Relaxed structures from a DFT study of an 8-layer stack of MoS2 in AbA BcB CaC AbA BcB CaC AbA BcB stacking; sites lettered from the bottom, anions in capitals

They can include metastable forms, forms that only their symmetry keeps from distorting, and reference structures, such as a clean host or a free molecule. Many lattices were held, and may come from another functional.

A free-standing sheet (8 Mo and 16 S atoms), relaxed in r2SCAN+rVV10:
24
Lattice="2.7463 -1.5856 0 2.7463 1.5856 0 0 0 62" pbc="T T F"
S 0 0 7.718
Mo 1.831 0 9.277
S 0 0 10.835
S 1.831 0 13.934
Mo 3.662 0 15.492
S 1.831 0 17.051
S 3.662 0 20.139
Mo 0 0 21.697
S 3.662 0 23.256
S 0 0 26.342
Mo 1.831 0 27.9
S 0 0 29.458
S 1.831 0 32.543
Mo 3.662 0 34.101
S 1.831 0 35.66
S 3.662 0 38.746
Mo 0 0 40.303
S 3.662 0 41.862
S 0 0 44.95
Mo 1.831 0 46.507
S 0 0 48.066
S 1.831 0 51.162
Mo 3.662 0 52.72
S 1.831 0 54.279

A free-standing sheet (8 Mo and 16 S atoms), relaxed in rev-vdW-DF2:
24
Lattice="2.7394 -1.5816 0 2.7394 1.5816 0 0 0 62" pbc="T T F"
S 0 0 7.873
Mo 1.826 0 9.443
S 0 0 11.016
S 1.826 0 14.031
Mo 3.653 0 15.602
S 1.826 0 17.175
S 3.653 0 20.19
Mo 0 0 21.761
S 3.653 0 23.333
S 0 0 26.349
Mo 1.826 0 27.92
S 0 0 29.493
S 1.826 0 32.508
Mo 3.653 0 34.079
S 1.826 0 35.651
S 3.653 0 38.667
Mo 0 0 40.238
S 3.653 0 41.811
S 0 0 44.826
Mo 1.826 0 46.397
S 0 0 47.969
S 1.826 0 50.985
Mo 3.653 0 52.556
S 1.826 0 54.128

A free-standing sheet (8 Mo and 16 S atoms), relaxed in optB86b-vdW:
24
Lattice="2.7376 -1.5805 0 2.7376 1.5805 0 0 0 62" pbc="T T F"
S 0 0 7.8
Mo 1.825 0 9.371
S 0 0 10.944
S 1.825 0 13.98
Mo 3.65 0 15.552
S 1.825 0 17.125
S 3.65 0 20.16
Mo 0 0 21.731
S 3.65 0 23.304
S 0 0 26.339
Mo 1.825 0 27.911
S 0 0 29.484
S 1.825 0 32.517
Mo 3.65 0 34.088
S 1.825 0 35.662
S 3.65 0 38.696
Mo 0 0 40.268
S 3.65 0 41.841
S 0 0 44.876
Mo 1.825 0 46.447
S 0 0 48.02
S 1.825 0 51.056
Mo 3.65 0 52.628
S 1.825 0 54.2

A free-standing sheet (8 Mo and 16 S atoms), relaxed in LDA:
24
Lattice="2.7023 -1.5602 0 2.7023 1.5602 0 0 0 62" pbc="T T F"
S 0 0 8.406
Mo 1.802 0 9.962
S 0 0 11.521
S 1.802 0 14.414
Mo 3.603 0 15.972
S 1.802 0 17.531
S 3.603 0 20.425
Mo 0 0 21.982
S 3.603 0 23.542
S 0 0 26.437
Mo 1.802 0 27.994
S 0 0 29.553
S 1.802 0 32.447
Mo 3.603 0 34.004
S 1.802 0 35.564
S 3.603 0 38.459
Mo 0 0 40.016
S 3.603 0 41.576
S 0 0 44.47
Mo 1.802 0 46.027
S 0 0 47.586
S 1.802 0 50.48
Mo 3.603 0 52.038
S 1.802 0 53.595
